Relaxed structures from a DFT study of interstitial O near the interface of amorphous HfO2 on amorphous In3GaZn2O8

They can include metastable forms and reference structures, such as a clean host or a free molecule. Learned potentials proposed many of the starting structures, and made any amorphous part.

A periodic cell (Ga20Hf80In60O321Zn40, charge -1, net moment 1 μB), relaxed in HSE06:
521
Lattice="11 11 0 -11 11 0 0 0 26.6804" pbc="T T T"
O 4.34 5.778 0.322
In 1.723 9.243 0.269
O 4.342 16.786 0.323
In 1.713 20.246 0.258
O -5.963 11.037 0.537
O 5.041 11.026 0.536
O -7.528 8.291 0.717
O 3.484 8.289 0.723
Ga 0.841 15.073 0.746
Ga 0.835 4.076 0.756
O -0.491 5.394 0.918
O -0.483 16.395 0.913
In -1.36 1.823 0.962
In -1.351 12.821 0.95
O 0.413 7.784 1.116
Zn -5.936 12.895 1.11
Zn 5.069 12.888 1.101
O 0.405 18.79 1.115
O -3.968 5.317 1.435
Zn -4.092 7.411 1.426
Zn 6.905 7.399 1.422
O -3.971 16.311 1.427
O -3.563 9.669 1.468
O 7.427 9.669 1.47
O -2.137 7.362 1.574
O -2.141 18.356 1.57
In -1.373 9.399 1.797
In -1.392 20.402 1.791
O 0.604 2.589 1.92
O 0.715 10.206 1.915
In -9.094 11.943 1.932
In 1.905 11.938 1.942
O 0.607 13.589 1.909
O 0.696 21.218 1.895
O 1.941 5.067 1.968
In -6.157 9.528 1.959
In 4.854 9.52 1.968
O 1.943 16.062 1.968
In 3.669 6.526 2.102
In 3.657 17.53 2.099
Zn -3.781 11.413 2.289
Zn 7.215 11.416 2.298
In -2.103 16.276 2.342
In -2.1 5.275 2.356
Ga 0.738 6.465 2.405
O -7.438 13.155 2.444
O 3.56 13.158 2.429
Zn 5.943 15.137 2.45
Ga 0.731 17.459 2.39
O -1.755 11.412 2.48
O 9.229 11.414 2.494
O -4.547 13.291 2.504
O 6.436 13.286 2.529
Zn -5.057 15.137 2.452
O -1.832 3.211 2.775
O -5.63 7.636 2.753
O 5.383 7.627 2.768
O -1.822 14.217 2.765
O -7.894 10.412 2.928
O 3.115 10.408 2.949
Zn 3.022 3.825 3.272
O 2.13 7.357 3.266
Zn 3.025 14.821 3.282
O 2.11 18.364 3.259
O 4.607 5.041 3.449
O 4.601 16.046 3.44
O -5.236 10.716 3.547
O 5.776 10.704 3.558
O -0.51 5.994 3.655
In 1.549 9.241 3.736
O -0.5 16.962 3.651
In 1.515 20.256 3.692
Zn 4.229 11.86 3.835
O -0.728 9.11 3.897
Zn -6.801 11.843 3.863
O -0.759 20.101 3.879
In 0 3.34 4.008
Zn -3.224 13.434 3.96
Zn 7.764 13.439 3.991
In -0.001 14.382 3.996
O -3.114 5.638 4.238
O -3.1 16.637 4.236
O 0.644 1.275 4.32
O 0.65 12.309 4.314
In -1.054 11.128 4.527
In 9.921 11.115 4.541
In -5.255 6.598 4.657
In 5.762 6.583 4.679
In -1.783 7.401 4.662
In -1.771 18.388 4.668
O 1.845 3.992 4.757
O -3.74 8.114 4.842
O 1.85 14.987 4.774
O 7.271 8.102 4.889
O -2.988 11.679 4.935
O 7.994 11.687 4.975
In -4.386 9.948 5.323
In 6.623 9.943 5.344
O -7.545 12.3 5.526
O 3.458 12.332 5.482
O -1.207 3.693 5.631
O -1.197 14.689 5.642
O 3.837 6.886 5.726
O -9.177 9.317 5.738
O -3.927 14.087 5.668
O 7.05 14.109 5.695
O 3.8 17.922 5.675
O 1.839 9.181 5.798
Ga -2.911 15.654 5.846
Ga -2.926 4.666 5.85
In 2.6 5.234 6.233
In 2.576 16.282 6.23
O -4.705 5.543 6.346
O -6.276 9.701 6.332
O 4.715 9.707 6.328
In -9.489 12.097 6.265
In 1.517 12.202 6.254
O -4.681 16.488 6.347
O -1.152 7.938 6.547
Ga -7.682 8.481 6.522
O -0.329 11.034 6.537
O 10.628 11.01 6.543
O -1.067 18.897 6.535
Ga 3.367 8.435 6.591
Ga -6.763 11.389 6.945
Ga 4.243 11.417 6.887
In -3.378 12.426 6.947
Zn -5.495 14.579 6.854
Zn 5.49 14.625 6.893
Zn 0.279 9.162 6.976
In 7.583 12.439 6.997
Zn 0.316 20.163 7.006
O -3.551 10.362 7.188
O 7.378 10.379 7.236
O -2.204 5.311 7.439
O -5.437 12.556 7.389
O 5.522 12.601 7.401
O 3.829 4.215 7.492
O 1.006 5.517 7.471
O 3.811 15.291 7.507
O -2.2 16.312 7.452
O 0.993 16.518 7.49
In -0.446 3.968 7.66
In -0.448 14.981 7.676
O 0.837 2.249 7.907
Ga -1.908 7.048 7.926
O -8.298 11.256 7.922
O 2.71 11.309 7.863
O 0.846 13.281 7.933
Ga -1.837 18.052 7.933
O -1.927 2.322 8.058
O -1.917 13.295 8.064
Zn -4.697 6.095 8.166
Zn -4.526 16.996 8.184
O 2.742 19.121 8.24
O 2.946 8.084 8.39
In -0.691 11.562 8.577
In 10.268 11.58 8.572
O -3.507 7.572 8.726
O 7.552 7.563 8.67
O -4.648 15.007 8.784
O 6.309 15.139 8.803
O 0.51 9.732 8.873
O 0.413 20.758 8.899
Zn 1.391 6.677 8.997
Zn 1.43 17.727 8.998
In 6.99 9.576 9.098
In -3.961 9.685 9.082
O -0.649 7.019 9.26
O -0.607 18.026 9.311
Zn -5.563 12.324 9.414
Zn 5.389 12.333 9.424
Zn -8.909 12.938 9.372
Zn 2.085 13.035 9.412
In 4.335 4.411 9.536
In 2.615 9.903 9.473
O -5.972 10.395 9.543
In -8.445 9.777 9.557
O 4.984 10.405 9.565
In 4.285 15.503 9.557
In -2.996 3.422 9.746
O -1.935 10.032 9.713
O 8.963 10.068 9.746
O -3.692 12.204 9.717
O 7.256 12.367 9.701
O -0.98 4.253 9.777
O 5.364 6.328 9.8
O -5.781 6.459 9.839
In -2.97 14.322 9.75
O -0.985 15.238 9.801
O -7.026 13.417 9.885
O 3.969 13.495 9.903
O 2.686 5.623 10.19
Ga -0.496 8.772 10.269
O 2.62 16.669 10.264
Ga -0.578 19.818 10.314
O -0.604 1.21 10.517
O -0.57 12.207 10.518
In 3.785 7.3 10.687
O 1.232 7.863 10.738
O 2.304 11.509 10.735
Ga -1.219 5.916 10.78
O -8.744 11.449 10.751
Ga -1.246 16.921 10.785
O 1.291 19.066 10.766
In -4.032 7.072 10.987
O 1.625 2.982 11.147
O 6.497 8.983 11.13
O -3.017 5.292 11.156
In 6.948 6.992 11.238
O -4.338 9.096 11.155
In 8.468 11.646 11.214
O 1.617 13.998 11.199
O -3.016 16.237 11.158
In 3.71 18.201 11.169
O -1.854 7.671 11.324
In -2.457 11.558 11.253
O -1.885 18.68 11.343
O 3.449 9.136 11.44
O -7.421 9.178 11.503
Ga -5.833 10.14 11.506
In -0.397 3.038 11.598
Ga 5.069 10.112 11.553
In -0.416 14.04 11.604
O -2.487 2.749 11.765
Zn -10.311 11.352 11.847
O -2.508 13.685 11.768
Zn 0.766 11.392 11.873
In -7.474 12.9 11.924
In 3.578 12.941 11.948
O 3.993 4.025 12.103
In 2.018 4.811 12.057
O -0.174 9.681 12.066
O 4.014 15.085 12.135
In 1.999 15.801 12.133
O -0.3 20.683 12.132
O -0.144 5.23 12.154
O -5.586 11.88 12.212
O 5.397 11.854 12.208
O -0.165 16.264 12.177
O -5.638 6.77 12.546
O 5.091 6.762 12.47
In 1.317 8.283 12.778
In 1.187 19.319 12.845
Zn -2.922 4.246 12.922
O 7.999 10.705 12.932
Zn -2.994 15.195 12.902
O -2.925 10.697 13.031
In -1.878 8.792 13.09
O -0.185 1.511 13.163
Ga 4.888 5.1 13.248
O -0.206 12.522 13.159
O 2.533 17.618 13.181
In -2.063 19.79 13.171
Ga 4.969 16.113 13.282
O 2.225 6.45 13.422
O 2.562 12.029 13.544
O 5.04 9.805 13.589
O -8.387 11.992 13.569
O -5.808 9.856 13.672
O -3.449 18.267 13.682
O -4.665 15.125 13.76
O 6.408 15.144 13.789
O 1.224 3.893 13.92
O -0.345 7.531 13.901
Zn 5.772 8.019 13.925
O -0.448 18.515 13.922
Zn -5.14 8.052 13.989
O 1.175 14.942 13.954
O -3.288 7.737 14.086
Hf 6.381 11.24 14.227
Hf -4.65 11.405 14.208
Zn -7.641 10.35 14.329
Zn 3.3 10.393 14.334
O -1.743 4.634 14.409
Hf 0.073 5.622 14.37
O -1.84 15.57 14.412
Hf -0.089 16.587 14.381
Hf 1.199 2.037 14.677
O 2.207 8.765 14.668
Zn -1.237 11.731 14.692
Zn 9.812 11.745 14.718
Hf 1.155 13.047 14.7
O 2.192 19.764 14.666
O 4.288 5.283 15.005
O 7.355 9.353 15
O 4.304 16.307 15.012
O -5.801 12.915 15.081
O 5.248 12.913 15.081
Hf 3.08 6.963 15.367
O -10.51 10.944 15.398
O 0.473 10.967 15.389
O -2.938 11.421 15.394
O 8.084 11.558 15.38
Zn -2.824 17.672 15.44
Hf 3.117 17.993 15.351
Zn -2.679 6.716 15.545
O 4.861 7.933 15.642
O -0.539 2.447 15.687
O -6.13 7.99 15.671
O -0.592 13.441 15.672
Hf -5.206 14.886 15.742
Hf 5.853 14.867 15.751
O 1.446 16.929 15.803
O 1.51 5.815 15.937
O -5.146 10.77 16.191
O 5.804 10.835 16.246
O -8.532 13.374 16.233
O 2.446 13.423 16.22
O -1.041 16.939 16.245
O -0.959 5.976 16.259
O -7.882 10.712 16.291
O 3.082 10.766 16.282
Hf -1.712 3.904 16.418
O -4.026 5.451 16.366
O -3.537 13.783 16.372
O 7.514 13.839 16.414
Hf -1.785 14.866 16.444
O -4.035 16.391 16.377
Hf -9.633 9.736 16.678
Hf 1.363 9.751 16.662
Hf -6.665 12.212 16.846
Hf 4.352 12.236 16.831
Hf 5.93 8.918 17.043
O 7.711 7.795 17.081
O -3.36 7.941 17.055
Hf -5.192 8.932 17.197
O 2.473 7.833 17.271
Hf -3.226 11.914 17.316
Hf 7.8 11.941 17.326
O -6.328 14.388 17.333
O 4.696 14.385 17.331
O 2.489 18.818 17.27
O -0.207 8.307 17.389
O -0.191 19.283 17.378
O 0.121 4.106 17.63
O 0.127 15.12 17.598
Hf 0.62 17.401 17.629
Hf 0.64 6.437 17.684
O -1.535 10.692 17.671
O 9.489 10.685 17.663
Hf 2.001 3.32 17.907
Hf 2.008 14.321 17.916
O -2.356 4.662 18.218
O -2.372 15.641 18.239
O -1.762 2.064 18.289
Hf -3.909 6.02 18.327
Hf -1.965 8.816 18.338
O -5.061 12.271 18.332
O -1.767 13.079 18.256
Hf -3.906 17.025 18.342
Hf -1.947 19.796 18.33
O -5.691 7.396 18.427
O 5.356 7.405 18.355
O 5.972 12.28 18.352
O -6.507 9.896 18.532
O 4.539 9.863 18.467
O -3.784 10.025 18.522
O 7.249 9.995 18.454
O -9.704 10.673 18.483
O 1.284 10.682 18.472
O 2.186 5.167 18.737
O -7.639 12.901 18.68
O 3.366 12.909 18.681
O 2.173 16.193 18.7
O 0.898 2.132 19.135
O 0.889 13.139 19.123
Hf -0.514 0.561 19.238
Hf -0.516 11.566 19.229
Hf 3.675 8.14 19.319
O -5.037 15.825 19.33
O 5.978 15.822 19.314
Hf -0.955 3.675 19.446
Hf -7.379 8.148 19.387
Hf -5.758 14.009 19.438
Hf 5.259 14.003 19.443
Hf -0.947 14.675 19.437
O -0.311 5.883 19.524
O -2.647 7.193 19.493
O -0.313 16.884 19.511
O -2.651 18.192 19.521
O 1.511 7.715 19.737
O 1.514 18.733 19.767
O -0.981 9.494 19.998
Hf -5.108 10.699 20.03
Hf 5.889 10.66 19.96
O -0.969 20.482 19.99
Hf -8.501 11.683 20.085
Hf 2.507 11.675 20.075
O -4.178 13.455 20.518
O 6.833 13.483 20.536
Hf 1.544 5.789 20.637
O 3.646 6.569 20.638
Hf 1.534 16.792 20.63
O -1.163 1.944 20.727
O -2.281 4.515 20.742
O 2.732 9.714 20.713
O -6.485 12.036 20.729
O 4.533 12.009 20.711
O -1.158 12.942 20.713
O 3.632 17.556 20.651
O -8.276 9.722 20.751
O -2.265 15.498 20.753
O -5.926 9.03 20.912
O 5.075 9.005 20.872
O 0.49 3.999 21.045
O -10.356 11.191 21.01
O 0.652 11.189 20.998
O 0.506 14.994 21.028
Hf -1.691 6.355 21.134
Hf -1.694 17.349 21.141
Hf 0.726 9.075 21.168
O -6.7 14.689 21.151
O 4.307 14.685 21.152
Hf 0.713 20.084 21.192
O 7.327 10.602 21.321
O -3.677 10.642 21.383
O -8.692 12.928 21.721
O 2.321 12.92 21.709
O 0.115 6.992 21.887
O 0.111 17.986 21.889
Hf -3.504 3.511 22.019
Hf -3.515 14.495 22.002
Hf 0.329 2.158 22.08
O -2.949 7.616 22.103
Hf 0.342 13.15 22.067
O -2.943 18.617 22.114
Hf 4.402 5.5 22.208
Hf 4.392 16.489 22.224
O -4.591 5.225 22.396
O -4.583 16.22 22.389
O 2.275 5.654 22.535
O 2.262 16.641 22.533
Hf -7.095 9.149 22.595
Hf 3.915 9.137 22.561
Hf 4.172 13.136 22.642
Hf -6.843 13.155 22.65
Hf -2.779 9.531 22.66
Hf 8.206 9.537 22.651
O 1.975 8.573 22.808
O -0.765 9.411 22.795
O 1.967 19.568 22.829
O -0.778 20.415 22.795
O -2.144 5.364 23.088
O -6.785 11.043 23.127
O 4.227 11.024 23.113
O -2.143 16.367 23.093
O -2.101 2.626 23.3
O -6.209 7.38 23.277
O 4.804 7.378 23.264
O -4.804 13.364 23.27
O 6.202 13.366 23.274
O -2.112 13.621 23.288
O 4.042 4.058 23.63
O 4.041 15.044 23.634
O 0.605 0.683 23.727
O 0.611 11.681 23.719
O 0.43 3.255 23.825
Hf -3.728 6.595 23.802
Hf 1.357 6.883 23.816
O 0.428 14.247 23.811
Hf -3.732 17.597 23.802
Hf 1.353 17.87 23.816
O 8.614 10.924 24.244
O -3.706 8.653 24.265
O 7.275 8.662 24.259
O -2.376 10.917 24.252
O 3.215 12.813 24.549
Hf -1.276 15.211 24.546
Hf -1.275 4.219 24.557
O -7.786 12.835 24.565
Hf -0.475 10.253 24.68
Hf -3.459 12.709 24.679
Hf 7.541 12.714 24.687
Hf -0.49 21.258 24.683
O 3.747 9.202 24.845
O -0.059 5.923 24.904
O -7.252 9.216 24.854
O -0.063 16.915 24.906
O -5.236 5.813 25.004
O 5.761 5.811 25.001
O 2.814 6.316 25.045
O -4.855 11.197 24.952
O 6.14 11.205 24.953
O 2.814 17.314 25.043
O 0.604 8.517 25.239
O 0.586 19.514 25.238
Hf 1.173 1.907 25.263
Hf -6.864 11.13 25.267
Hf 4.132 11.112 25.26
Hf 1.181 12.904 25.255
O -2.954 3.517 25.501
O -2.579 6.261 25.489
O -2.952 14.513 25.496
O -2.586 17.272 25.49
Hf 3.851 4.344 25.594
Hf -6.506 7.405 25.586
Hf 4.494 7.4 25.583
Hf 3.861 15.349 25.598
Hf -3.685 9.896 26.072
Hf 7.299 9.896 26.073
O -0.153 0.577 26.194
O -0.4 3.126 26.216
O -1.685 9.155 26.217
O -0.14 11.576 26.19
O -0.394 14.126 26.206
O -1.699 20.159 26.216
O 2.166 3.519 26.282
Zn -4.231 4.705 26.311
O 2.173 14.519 26.27
Zn -4.241 15.693 26.304
Hf -0.963 7.116 26.362
O -5.732 14.194 26.399
O 5.274 14.2 26.407
Hf -0.968 18.118 26.356
O -8.621 11.302 26.507
O 2.386 11.297 26.51
O -4.951 8.315 26.553
O 6.049 8.307 26.555
O -3.037 11.966 26.633
O 7.956 11.967 26.64
